Relaxed structures: Cmcm V2B3(010) on Pnma IrGe(001)

7 cells of V2B3(010) on 3 of IrGe(001), with [201] along [1-10]; the film is strained by −0.9% and −4.8% in the plane and +1.0% along its normal. The learned potential PET-MAD placed the film on the substrate, for up to three pairs of terminations. DFT then relaxed up to 6 Å on each side of the interface, with the rest of the substrate held and the rest of the film rigid, and the same atoms of each slab alone.

The interface (84 B, 24 Ge, 24 Ir and 56 V atoms), relaxed in r2SCAN+rVV10:
188
Lattice="3.5508 5.5598 0 -7.1016 5.5598 0 0 0 43.2" pbc="T T F"
Ge 0.889 1.665 6.904
Ge -2.661 7.224 6.904
Ge 0.889 7.224 6.904
Ir -4.441 5.581 7.61
Ir -0.89 5.581 7.61
Ir 2.661 5.581 7.61
Ir -0.887 2.823 8.046
Ir -4.438 8.383 8.046
Ir -0.887 8.383 8.046
Ge -2.663 4.479 8.871
Ge 0.888 4.479 8.871
Ge -2.663 10.038 8.871
Ge -0.888 1.095 9.844
Ge -4.439 6.654 9.844
Ge -0.888 6.654 9.844
Ir -2.665 2.783 10.655
Ir 0.886 2.783 10.655
Ir -2.665 8.342 10.655
Ir -6.215 5.566 11.173
Ir -2.664 5.566 11.173
Ir 0.887 5.566 11.173
Ge -4.439 3.842 12.005
Ge -0.888 3.842 12.005
Ge -4.439 9.402 12.005
Ge 0.888 1.718 12.978
Ge -2.663 7.277 12.978
Ge 0.888 7.277 12.978
Ir -0.922 5.559 13.757
Ir 2.701 5.556 13.796
Ir -4.461 5.537 13.861
Ir -0.89 2.766 14.324
Ir -4.412 8.314 14.325
Ir -0.894 8.348 14.299
Ge 0.876 4.498 15.024
Ge -2.649 4.458 15.112
Ge -2.695 10.02 15.187
Ge -1.157 6.725 16.017
Ge -0.865 1.074 16.105
Ge -4.334 6.527 16.162
Ir -2.794 2.73 16.834
Ir 1.124 2.782 16.783
Ir -2.887 8.357 17.071
Ir 0.601 5.688 17.315
Ir -2.397 5.497 17.748
Ir -6.166 5.771 17.695
Ge -0.807 3.402 17.916
Ge -4.513 3.902 18.033
Ge 2.447 4.359 17.982
V 1.454 2.469 19.537
V -1.606 7.308 19.53
V -1.13 0.96 19.572
V -2.599 3.35 19.646
V -0.067 4.972 19.66
V -4.139 5.767 19.675
V -3.064 9.627 19.718
B -6.192 6.09 20.25
B -0.564 2.942 20.28
B -4.605 3.751 20.33
B 1.956 4.506 20.296
B -2.098 5.334 20.28
B 0.434 6.926 20.3
B -3.633 7.689 20.344
B 0.18 1.736 21.192
B -1.333 4.137 21.225
B -5.396 4.942 21.244
B 1.209 5.724 21.219
B -2.838 6.516 21.237
B -0.318 8.104 21.231
B -4.399 8.883 21.24
V -1.836 2.15 22.094
V 0.688 3.73 22.099
V -3.364 4.538 22.119
V 3.223 5.323 22.113
V -0.826 6.124 22.127
V -4.891 6.906 22.127
V -2.343 8.5 22.112
B 0.184 1.747 22.954
B -1.333 4.133 22.965
B -5.396 4.928 22.975
B 1.203 5.722 22.962
B -2.856 6.515 22.974
B -0.317 8.108 22.969
B -4.382 8.899 22.972
B -0.573 2.939 23.858
B -4.63 3.737 23.863
B 1.958 4.53 23.861
B -2.094 5.324 23.865
B -6.161 6.12 23.862
B 0.444 6.915 23.86
B -3.617 7.708 23.863
V -1.081 0.957 24.721
V 1.455 2.546 24.721
V -2.603 3.34 24.721
V -0.067 4.928 24.721
V -4.125 5.723 24.721
V -1.589 7.311 24.721
V -3.11 9.694 24.721
B -0.574 2.943 25.591
B -4.632 3.737 25.591
B 1.962 4.531 25.591
B -2.096 5.325 25.591
B -6.154 6.12 25.591
B 0.44 6.914 25.591
B -3.618 7.708 25.591
B 0.186 1.751 26.546
B -1.335 4.133 26.546
B -5.393 4.928 26.546
B 1.201 5.722 26.546
B -2.857 6.516 26.546
B -0.321 8.105 26.546
B -4.379 8.899 26.546
V -1.843 2.148 27.214
V 0.694 3.737 27.214
V -3.364 4.531 27.214
V 3.23 5.325 27.214
V -0.828 6.12 27.214
V -4.886 6.914 27.214
V -2.35 8.502 27.214
V 0.185 1.751 28.873
V -1.336 4.134 28.873
V -5.394 4.928 28.873
V 1.2 5.722 28.873
V -2.858 6.517 28.873
V -0.322 8.105 28.873
V -4.38 8.899 28.873
B -1.843 2.148 29.541
B 0.693 3.736 29.541
B -3.365 4.53 29.541
B 3.229 5.325 29.541
B -0.829 6.119 29.541
B -4.887 6.913 29.541
B -2.351 8.502 29.541
B -1.081 0.957 30.496
B 1.455 2.546 30.496
B -2.603 3.34 30.496
B -0.067 4.928 30.496
B -4.125 5.723 30.496
B -1.589 7.311 30.496
B -3.111 9.694 30.496
V -0.575 2.943 31.367
V -4.633 3.737 31.367
V 1.962 4.532 31.367
V -2.096 5.326 31.367
V -6.154 6.12 31.367
V 0.44 6.914 31.367
V -3.618 7.709 31.367
B -1.082 0.957 32.225
B 1.454 2.546 32.225
B -2.604 3.34 32.225
B -0.067 4.928 32.225
B -4.126 5.723 32.225
B -1.589 7.311 32.225
B -3.111 9.694 32.225
B -1.843 2.148 33.11
B 0.693 3.737 33.11
B -3.365 4.531 33.11
B 3.23 5.325 33.11
B -0.828 6.12 33.11
B -4.886 6.914 33.11
B -2.35 8.502 33.11
V 0.187 1.752 33.927
V -1.335 4.134 33.927
V -5.393 4.928 33.927
V 1.202 5.723 33.927
V -2.856 6.517 33.927
V -0.32 8.105 33.927
V -4.378 8.9 33.927
B -1.844 2.147 34.846
B 0.692 3.736 34.846
B -3.366 4.53 34.846
B 3.229 5.324 34.846
B -0.829 6.119 34.846
B -4.887 6.913 34.846
B -2.351 8.501 34.846
B -1.084 0.954 35.837
B 1.452 2.542 35.837
B -2.606 3.336 35.837
B -0.069 4.925 35.837
B -4.128 5.719 35.837
B -1.591 7.308 35.837
B -3.113 9.69 35.837
V -0.577 2.941 36.362
V -4.635 3.735 36.362
V 1.959 4.53 36.362
V -2.099 5.324 36.362
V -6.157 6.118 36.362
V 0.437 6.912 36.362
V -3.621 7.707 36.362

The strained slab of Cmcm V2B3(010) alone (84 B and 56 V atoms), relaxed in r2SCAN+rVV10:
140
Lattice="3.5508 5.5598 0 -7.1016 5.5598 0 0 0 30.24" pbc="T T F"
V -1.095 0.981 6.749
V 1.441 2.57 6.749
V -2.617 3.364 6.749
V -0.081 4.952 6.749
V -4.138 5.747 6.749
V -1.602 7.335 6.749
V -3.124 9.718 6.749
B -0.588 2.967 7.333
B -4.646 3.761 7.333
B 1.949 4.555 7.333
B -2.109 5.35 7.333
B -6.168 6.144 7.333
B 0.427 6.938 7.333
B -3.631 7.732 7.333
B 0.173 1.775 8.289
B -1.349 4.158 8.289
B -5.407 4.952 8.289
B 1.187 5.747 8.289
B -2.871 6.541 8.289
B -0.334 8.129 8.289
B -4.392 8.924 8.289
V -1.856 2.172 9.193
V 0.68 3.761 9.193
V -3.378 4.555 9.193
V 3.217 5.349 9.193
V -0.842 6.144 9.193
V -4.899 6.938 9.193
V -2.363 8.527 9.193
B 0.173 1.775 10.04
B -1.349 4.158 10.04
B -5.407 4.952 10.04
B 1.188 5.747 10.04
B -2.871 6.541 10.04
B -0.334 8.129 10.04
B -4.392 8.924 10.04
B -0.588 2.967 10.933
B -4.646 3.761 10.933
B 1.948 4.555 10.933
B -2.11 5.349 10.933
B -6.168 6.144 10.933
B 0.427 6.938 10.933
B -3.631 7.732 10.933
V -1.095 0.981 11.793
V 1.441 2.57 11.793
V -2.617 3.364 11.793
V -0.081 4.952 11.793
V -4.139 5.747 11.793
V -1.602 7.335 11.793
V -3.124 9.718 11.793
B -0.588 2.967 12.664
B -4.646 3.761 12.664
B 1.948 4.555 12.664
B -2.11 5.349 12.664
B -6.168 6.144 12.664
B 0.426 6.938 12.664
B -3.632 7.732 12.664
B 0.173 1.775 13.619
B -1.349 4.157 13.619
B -5.407 4.952 13.619
B 1.187 5.746 13.619
B -2.871 6.54 13.619
B -0.335 8.129 13.619
B -4.393 8.923 13.619
V -1.856 2.172 14.287
V 0.68 3.761 14.287
V -3.378 4.555 14.287
V 3.216 5.349 14.287
V -0.842 6.144 14.287
V -4.9 6.938 14.287
V -2.364 8.526 14.287
V 0.172 1.775 15.946
V -1.35 4.158 15.946
V -5.408 4.952 15.946
V 1.186 5.746 15.946
V -2.872 6.541 15.946
V -0.336 8.129 15.946
V -4.394 8.923 15.946
B -1.857 2.172 16.613
B 0.679 3.76 16.613
B -3.379 4.554 16.613
B 3.215 5.349 16.613
B -0.843 6.143 16.613
B -4.901 6.937 16.613
B -2.365 8.526 16.613
B -1.095 0.981 17.569
B 1.441 2.57 17.569
B -2.617 3.364 17.569
B -0.081 4.952 17.569
B -4.139 5.747 17.569
B -1.603 7.335 17.569
B -3.124 9.718 17.569
V -0.589 2.967 18.44
V -4.646 3.761 18.44
V 1.948 4.556 18.44
V -2.11 5.35 18.44
V -6.168 6.144 18.44
V 0.426 6.938 18.44
V -3.632 7.733 18.44
B -1.096 0.981 19.298
B 1.441 2.57 19.298
B -2.617 3.364 19.298
B -0.081 4.952 19.298
B -4.139 5.747 19.298
B -1.603 7.335 19.298
B -3.125 9.718 19.298
B -1.857 2.172 20.183
B 0.68 3.761 20.183
B -3.378 4.555 20.183
B 3.216 5.349 20.183
B -0.842 6.144 20.183
B -4.9 6.938 20.183
B -2.364 8.526 20.183
V 0.173 1.775 21
V -1.348 4.158 21
V -5.406 4.952 21
V 1.188 5.747 21
V -2.87 6.541 21
V -0.334 8.13 21
V -4.392 8.924 21
B -1.858 2.171 21.919
B 0.679 3.76 21.919
B -3.379 4.554 21.919
B 3.215 5.348 21.919
B -0.843 6.143 21.919
B -4.901 6.937 21.919
B -2.365 8.525 21.919
B -1.098 0.978 22.909
B 1.438 2.566 22.909
B -2.62 3.36 22.909
B -0.083 4.949 22.909
B -4.141 5.743 22.909
B -1.605 7.332 22.909
B -3.127 9.714 22.909
V -0.591 2.965 23.434
V -4.649 3.759 23.434
V 1.945 4.554 23.434
V -2.113 5.348 23.434
V -6.171 6.142 23.434
V 0.423 6.936 23.434
V -3.635 7.731 23.434
